Relaxed point defects in Ag2MgGeSe4 (I-4)

Each is one defect in a periodic cell, named by the atoms that it adds and removes. Nearby atoms may have rearranged, and its site needn't be the most stable one. Unless it was free, the lattice is the bulk crystal's, which may come from another functional.

One interstitial Al atom (Ag12AlGe6Mg6Se24, charge +2, atomic moments summing to 0.7 μB), loosely relaxed in r2SCAN+rVV10:
49
Lattice="2.9984 -8.9953 -5.6554 2.9984 8.9953 -5.6554 8.9953 -2.9984 5.6554" pbc="T T T"
Ag 6.015 -3.016 -8.667
Ge 8.668 0.112 -8.541
Ag 5.929 2.913 -8.452
Se 4.464 -4.558 -7.164
Se 7.382 -1.378 -7.159
Se 4.348 1.357 -7.087
Mg 6.011 -5.941 -5.682
Ag 8.924 -2.812 -5.698
Ag 3.107 -2.991 -5.63
Mg 5.906 -0.022 -5.622
Ag 2.929 8.737 -5.511
Mg 12.076 0.051 -5.382
Ag 8.923 3.148 -5.443
Se 4.405 -7.46 -4.442
Se 4.729 4.425 -4.263
Se 13.181 -4.5 -4.18
Se 7.398 -4.363 -4.242
Se 10.632 -1.61 -4.178
Se 7.361 1.541 -4.196
Se 4.645 -1.608 -4.092
Al 8.925 -9.009 -2.958
Ge 6.015 2.991 -2.884
Ag 9.027 5.647 -2.874
Ge 6.045 -3.03 -2.833
Ge 11.97 -2.998 -2.801
Ag 8.979 -0.043 -2.82
Ag 8.972 -5.748 -2.71
Ag 3.042 -0.005 -2.747
Se 10.476 -10.291 -1.596
Se 7.606 -7.683 -1.48
Se 4.68 -4.479 -1.548
Se 4.609 1.689 -1.475
Se 10.557 1.659 -1.511
Se 10.659 -4.339 -1.376
Se 7.418 -1.67 -1.445
Se 1.434 -1.624 -1.413
Se 7.272 4.396 -1.442
Mg 3.112 -3.086 -0.155
Ag 5.934 -0.04 -0.068
Mg 8.917 3.026 -0.15
Mg 9.069 -2.941 -0.005
Ag 12.002 0.11 -0.022
Se 7.802 -4.619 1.416
Se 10.471 -1.401 1.477
Se 7.635 1.347 1.547
Se 10.478 -7.33 1.557
Se 4.364 -1.464 1.56
Ge 9.193 -0.016 2.847
Ge 9.055 -5.995 2.876

One interstitial Ni atom (Ag12Ge6Mg6NiSe24, charge +2, atomic moments summing to 1.8 μB), loosely relaxed in r2SCAN+rVV10:
49
Lattice="2.9984 -8.9953 -5.6554 2.9984 8.9953 -5.6554 8.9953 -2.9984 5.6554" pbc="T T T"
Ag 6.025 -3.022 -8.52
Ag 5.958 2.965 -8.483
Se 7.609 -1.395 -7.152
Se 4.322 -4.52 -7.149
Se 4.355 1.342 -7.134
Mg 5.796 -5.965 -5.683
Ag 8.984 -3.041 -5.689
Mg 5.979 -0.033 -5.746
Ag 14.945 -2.961 -5.613
Ag 3.02 -2.86 -5.578
Mg 11.978 0.04 -5.576
Ni 9.015 -5.983 -5.475
Se 7.378 1.551 -4.295
Se 4.642 4.414 -4.293
Se 4.643 -7.623 -4.157
Se 7.321 -4.475 -4.236
Se 13.348 -4.392 -4.158
Se 10.611 -1.643 -4.226
Se 4.692 -1.529 -4.114
Ge 6.005 2.975 -3.052
Ag 8.957 -0.054 -2.882
Ge 6.026 -9.008 -2.819
Ag 8.994 -6.007 -2.803
Ge 6.013 -2.954 -2.76
Ge 11.948 -3.01 -2.824
Ge 12.012 2.987 -2.819
Ag 2.964 -0.059 -2.747
Se 10.596 1.571 -1.554
Se 7.414 -7.651 -1.457
Se 4.624 -4.39 -1.515
Se 10.547 -4.347 -1.451
Se 7.358 4.217 -1.468
Se 10.564 -10.303 -1.41
Se 1.346 -1.644 -1.395
Se 7.447 -1.639 -1.411
Se 4.635 1.791 -1.43
Mg 3.051 -2.983 -0.066
Mg 9.176 2.99 -0.054
Ag 6.053 -5.969 -0.018
Ag 5.987 0.01 -0.005
Ag 11.942 -0.028 -0.015
Mg 9.022 -3 0.1
Se 7.661 1.485 1.4
Se 10.388 -7.356 1.473
Se 7.618 -4.592 1.53
Se 4.383 -1.421 1.477
Se 10.384 -1.383 1.565
Ag 6.041 -2.945 2.831
Ge 8.99 -0.012 2.894

One interstitial Ni atom (Ag12Ge6Mg6NiSe24, charge +4, atomic moments summing to 1.8 μB), loosely relaxed in r2SCAN+rVV10:
49
Lattice="2.9984 -8.9953 -5.6554 2.9984 8.9953 -5.6554 8.9953 -2.9984 5.6554" pbc="T T T"
Ag 5.944 -3.045 -8.634
Ge 8.705 -0.015 -8.497
Ag 5.905 2.986 -8.489
Se 4.347 1.347 -7.152
Se 4.483 -4.6 -7.083
Se 7.401 -1.4 -7.147
Ag 8.929 -2.909 -5.729
Mg 6.052 -6.022 -5.638
Ag 3.016 -3.008 -5.649
Mg 5.912 0.01 -5.603
Mg 11.919 0.029 -5.466
Se 4.494 -7.57 -4.26
Se 4.662 4.409 -4.258
Se 7.431 -4.412 -4.215
Se 13.273 -4.427 -4.23
Se 7.385 1.584 -4.202
Se 4.638 -1.673 -4.13
Se 10.552 -1.645 -4.145
Ni 8.962 -8.931 -2.999
Ge 6.012 3.023 -2.894
Ag 9.008 -6.019 -2.848
Ge 6.051 -3.079 -2.833
Ge 11.951 -3.046 -2.83
Ag 3.046 -0.094 -2.765
Ag 8.934 -0.03 -2.81
Ge 11.973 3.024 -2.784
Ag 9.009 5.935 -2.792
Se 10.489 -10.192 -1.551
Se 7.364 -7.758 -1.575
Se 4.639 -4.478 -1.529
Se 10.584 -4.425 -1.464
Se 7.405 -1.699 -1.452
Se 10.544 1.624 -1.49
Se 4.613 1.655 -1.539
Se 7.327 4.415 -1.497
Se 1.383 -1.615 -1.418
Mg 3.071 -3.067 -0.091
Ag 5.944 -0.038 -0.133
Ag 11.998 0.032 -0.058
Mg 8.918 3.037 -0.096
Ag 11.833 5.972 -0.069
Ag 6.053 -5.988 0.035
Mg 9.064 -3.001 0.019
Se 10.356 -7.34 1.511
Se 7.66 -4.571 1.479
Se 10.499 -1.441 1.503
Se 4.3 -1.327 1.544
Se 7.694 1.276 1.485
Ge 9.212 -0.015 2.86

One interstitial Ni atom (Ag12Ge6Mg6NiSe24), relaxed in r2SCAN+rVV10:
49
Lattice="2.9984 -8.9953 -5.6554 2.9984 8.9953 -5.6554 8.9953 -2.9984 5.6554" pbc="T T T"
Ag 6.19 -3.163 -8.507
Se 7.558 -1.306 -7.153
Se 4.387 1.435 -7.169
Se 4.624 -4.556 -6.903
Ag 8.879 -2.99 -5.665
Mg 5.955 0.045 -5.685
Mg 6.153 -6.02 -5.518
Ag 14.831 -3.214 -5.46
Se 4.701 4.352 -4.368
Se 4.661 -7.668 -4.258
Se 4.657 -1.623 -4.252
Se 10.654 -1.589 -4.293
Se 7.379 1.592 -4.225
Se 13.163 -4.625 -3.989
Se 7.466 -4.427 -4.041
Ni 12.268 -6.825 -3.004
Ag 3.069 -6.007 -2.907
Ge 6.028 -2.972 -2.856
Ag 9.049 -0.015 -2.886
Ge 6.033 3.035 -2.915
Ge 6.022 -8.981 -2.818
Ag 9.304 -6.076 -2.817
Ge 11.941 -2.926 -2.814
Ag 3.062 -0.131 -2.787
Se 4.555 1.736 -1.582
Se 7.351 4.48 -1.572
Se 7.445 -7.583 -1.525
Se 4.598 -4.309 -1.515
Se 7.371 -1.554 -1.495
Se 10.58 1.673 -1.511
Se 10.488 -4.167 -1.413
Se 1.353 -1.618 -1.427
Se 10.694 -10.33 -1.349
Ag 11.908 -5.925 -0.191
Mg 8.905 3.056 -0.174
Ag 5.987 -5.978 -0.064
Ag 5.73 -0.04 -0.143
Mg 9.021 -8.924 -0.024
Mg 3.046 -2.933 -0.036
Ag 11.858 -0.024 0.001
Mg 8.885 -2.869 0.08
Se 7.613 1.385 1.206
Se 10.404 -7.349 1.443
Se 7.638 -4.614 1.448
Se 4.391 -1.434 1.543
Se 10.396 -1.473 1.568
Ge 9.023 -5.994 2.807
Ag 6.169 -2.953 2.887
Ge 9.102 -0.015 2.904

One interstitial Ni atom (Ag12Ge6Mg6NiSe24, charge +1, atomic moments summing to 0.9 μB), loosely relaxed in r2SCAN+rVV10:
49
Lattice="2.9984 -8.9953 -5.6554 2.9984 8.9953 -5.6554 8.9953 -2.9984 5.6554" pbc="T T T"
Ag 6.01 -2.932 -8.602
Ge 8.925 0.082 -8.448
Se 7.55 -1.334 -7.163
Se 4.456 1.328 -7.222
Se 4.548 -4.512 -7.037
Ag 3.143 3.016 -5.758
Ag 8.962 -2.894 -5.66
Mg 5.988 0.021 -5.665
Mg 6.082 -5.919 -5.562
Ag 14.915 -3.121 -5.585
Ag 2.985 -2.957 -5.629
Ag 8.969 3.093 -5.577
Se 4.631 -7.599 -4.28
Se 13.198 -4.496 -4.232
Se 4.712 -1.617 -4.194
Se 10.665 -1.575 -4.218
Se 7.35 1.596 -4.184
Se 4.682 4.444 -4.223
Se 7.479 -4.384 -4.105
Ag 3.001 -5.974 -2.93
Ag 2.992 -0.133 -2.859
Ge 5.964 2.986 -2.866
Ag 8.802 5.739 -2.858
Ge 6.061 -2.994 -2.818
Ge 11.967 -3.007 -2.848
Ag 8.991 -0.033 -2.838
Ge 11.978 2.982 -2.819
Ag 9.059 -6.02 -2.684
Se 4.463 1.699 -1.557
Se 10.672 -10.314 -1.543
Se 4.621 -4.377 -1.536
Se 10.582 1.606 -1.48
Se 7.339 -7.604 -1.416
Se 10.585 -4.283 -1.409
Se 1.383 -1.662 -1.447
Se 7.412 -1.619 -1.422
Se 7.284 4.271 -1.37
Ag 5.847 0.077 -0.207
Mg 3.038 -3.045 -0.096
Mg 9.01 -8.992 -0.047
Mg 8.887 2.838 -0.025
Mg 9.031 -2.898 0.086
Se 10.326 -7.377 1.438
Se 7.682 -4.556 1.49
Se 4.311 -1.381 1.496
Se 10.524 -1.347 1.468
Se 7.634 1.238 1.635
Ni 6.39 -0.756 2.216
Ge 9.278 0.029 2.926

One interstitial Li atom (Ag12Ge6LiMg6Se24, charge -1), loosely relaxed in r2SCAN+rVV10:
49
Lattice="2.9984 -8.9953 -5.6554 2.9984 8.9953 -5.6554 8.9953 -2.9984 5.6554" pbc="T T T"
Ag 6.107 -3.126 -8.412
Se 7.604 -1.312 -7.177
Se 4.453 1.404 -7.189
Se 4.476 -4.755 -7.138
Ag 8.972 -2.971 -5.687
Mg 5.995 0.012 -5.703
Ag 9.002 2.97 -5.669
Mg 6.116 -5.917 -5.634
Mg 11.942 -0.164 -5.59
Ag 3.167 -3.197 -5.519
Ag 3.167 8.909 -5.549
Se 4.602 4.368 -4.354
Se 4.745 -7.544 -4.196
Se 4.72 -1.594 -4.179
Se 7.33 1.588 -4.208
Se 7.459 -4.388 -4.102
Se 13.345 -4.45 -4.135
Se 10.519 -1.614 -4.05
Ag 3.051 -5.945 -2.894
Ag 2.989 -0.115 -2.881
Ge 5.914 3.006 -2.921
Ge 6.068 -8.968 -2.841
Li 12.058 -6.171 -2.776
Ag 9.019 -6.041 -2.787
Ge 6.061 -2.984 -2.81
Ge 12.016 -2.971 -2.818
Ag 8.891 0.048 -2.694
Se 7.28 4.541 -1.744
Se 4.516 1.663 -1.576
Se 4.631 -4.35 -1.483
Se 1.443 -1.711 -1.466
Se 10.527 1.749 -1.468
Se 7.466 -7.677 -1.414
Se 10.751 -4.436 -1.418
Se 7.395 -1.673 -1.348
Se 10.503 -10.606 -1.195
Mg 8.896 3.309 -0.258
Ag 11.867 -0.025 -0.11
Mg 9.079 -3.085 -0.04
Mg 3.065 -3.003 0.006
Ag 5.997 0.154 -0.036
Se 7.587 1.771 1.19
Se 10.291 -7.445 1.438
Se 7.669 -4.614 1.425
Se 10.476 -1.6 1.362
Se 4.406 -1.34 1.407
Ag 6.106 -2.917 2.741
Ge 8.817 -0.203 2.7
Ge 9 -6.007 2.809

One interstitial Li atom (Ag12Ge6LiMg6Se24, atomic moments summing to 0.7 μB), relaxed in r2SCAN+rVV10:
49
Lattice="2.9984 -8.9953 -5.6554 2.9984 8.9953 -5.6554 8.9953 -2.9984 5.6554" pbc="T T T"
Ag 6.105 -3.042 -8.486
Se 7.605 -1.318 -7.169
Se 4.44 1.388 -7.18
Se 4.505 -4.669 -7.114
Ag 8.961 -2.974 -5.683
Mg 11.957 -0.079 -5.653
Mg 6.006 0.014 -5.698
Mg 6.095 -5.955 -5.609
Ag 3.106 -3.133 -5.513
Se 4.633 4.384 -4.313
Se 4.689 -7.572 -4.215
Se 13.306 -4.432 -4.193
Se 4.72 -1.593 -4.19
Se 7.339 1.597 -4.211
Se 7.439 -4.394 -4.12
Se 10.564 -1.594 -4.141
Ge 6.038 -8.976 -2.858
Ag 3.05 -5.962 -2.867
Ag 3.012 -0.086 -2.874
Ge 5.949 3.006 -2.901
Ag 9.043 -6.032 -2.814
Ge 6.049 -2.989 -2.812
Ge 11.999 -2.944 -2.843
Ag 8.928 0.025 -2.773
Li 12.057 -6.088 -2.724
Se 4.534 1.67 -1.552
Se 7.32 4.433 -1.596
Se 7.433 -7.651 -1.462
Se 4.622 -4.344 -1.485
Se 1.423 -1.682 -1.485
Se 10.569 1.672 -1.487
Se 10.538 -10.481 -1.359
Se 10.701 -4.386 -1.432
Se 7.405 -1.649 -1.399
Mg 8.918 3.09 -0.186
Ag 11.933 -0.026 -0.065
Ag 5.963 0.111 -0.056
Ag 6 -6.017 -0.024
Mg 9.006 -3.071 -0.022
Mg 3.044 -2.986 -0.017
Ag 0.088 -0.055 0.031
Se 10.436 -1.554 1.376
Se 4.389 -1.366 1.426
Se 7.673 1.494 1.372
Se 10.306 -7.443 1.45
Se 7.638 -4.62 1.451
Ge 8.996 -6.007 2.808
Ag 6.027 -2.973 2.787
Ge 9 -0.162 2.794

One interstitial Li atom (Ag24Ge12LiMg12Se48, charge +1), relaxed in r2SCAN+rVV10:
97
Lattice="-8.9953 -8.9953 -5.6554 8.9953 -8.9953 -5.6554 5.9969 -5.9969 11.3107" pbc="T T T"
Se 1.639 -16.582 -9.846
Ag -0.015 -14.995 -8.501
Se 1.616 -19.345 -7.129
Se -4.413 -13.354 -7.116
Se 1.562 -13.318 -7.146
Ag 2.99 -14.987 -5.786
Mg -0.02 -11.975 -5.657
Mg 5.999 -11.945 -5.71
Ag 8.982 -8.992 -5.652
Ag -3.009 -8.985 -5.65
Ag 2.988 -8.986 -5.649
Se 4.655 -19.58 -4.196
Se 1.313 -16.376 -4.204
Se -1.39 -13.572 -4.183
Se 4.677 -13.602 -4.206
Se -4.653 -10.393 -4.196
Se 1.343 -10.398 -4.195
Se 7.339 -10.406 -4.184
Se -1.348 -7.6 -4.187
Se 4.642 -7.593 -4.189
Li 2.999 -14.995 -2.961
Ag 2.994 -18.033 -2.833
Ge -0.1 -14.994 -2.819
Ge 6.094 -14.984 -2.824
Ag -3.031 -11.976 -2.813
Ag 9.019 -11.981 -2.844
Ag 3.001 -11.94 -2.83
Ge -6.001 -8.991 -2.846
Ge 0.001 -8.993 -2.825
Ge 5.993 -8.99 -2.835
Ag -2.99 -5.991 -2.845
Ag 2.994 -6.004 -2.832
Se 4.601 -22.331 -1.473
Se -1.439 -16.359 -1.451
Se 4.58 -16.291 -1.47
Se 1.415 -13.686 -1.47
Se 7.426 -13.613 -1.453
Se -1.39 -10.361 -1.472
Se 4.602 -10.341 -1.46
Se -4.57 -7.662 -1.488
Se 1.404 -7.649 -1.47
Se 7.392 -7.638 -1.471
Se -1.409 -4.353 -1.465
Mg 8.98 -9.032 -0.051
Ag 5.981 -18.005 0.017
Mg 9.025 -14.986 0.016
Ag -5.995 -11.994 0.005
Ag 0.008 -11.978 0.018
Ag 6.003 -11.974 0.011
Mg -2.981 -9.007 -0.008
Mg 2.999 -8.988 0.002
Ag 0.014 -5.991 -0.013
Ag 5.973 -6.007 0
Mg 2.99 -2.998 0.001
Mg 2.997 -14.987 0.159
Se 4.33 -19.39 1.469
Se 1.611 -16.606 1.501
Se 7.633 -16.572 1.453
Se -1.647 -13.392 1.464
Se 4.38 -13.37 1.507
Se 10.357 -13.382 1.482
Se 1.667 -10.596 1.467
Se 7.65 -10.573 1.48
Se -1.611 -7.417 1.473
Se 4.345 -7.404 1.477
Se 1.647 -4.598 1.468
Ge 2.988 -18.002 2.848
Ge 8.985 -17.98 2.808
Ag 12 -14.988 2.833
Ge -2.993 -11.985 2.828
Ge 8.998 -11.987 2.834
Ag 0.037 -9.018 2.839
Ag 5.966 -9.015 2.827
Ge 2.996 -5.996 2.83
Ag -0.021 -14.978 2.853
Ag 6.012 -15.001 2.857
Ge 2.999 -11.981 2.857
Se 4.38 -16.631 4.191
Se 10.368 -16.619 4.171
Se 1.59 -13.337 4.195
Se 7.596 -13.329 4.195
Se -1.605 -10.621 4.183
Se 4.388 -10.633 4.218
Se 10.391 -10.633 4.201
Se 1.596 -7.345 4.189
Se 4.393 -4.645 4.19
Mg -0.013 -11.983 5.653
Mg 5.995 -11.99 5.666
Mg 11.993 -11.998 5.653
Ag 2.986 -8.98 5.674
Ag 8.977 -9.003 5.664
Mg 5.965 -5.987 5.679
Se 1.34 -10.396 7.125
Se 7.343 -10.4 7.135
Se 4.639 -7.597 7.141
Ge 5.998 -8.995 8.493
Se 7.388 -7.642 9.855
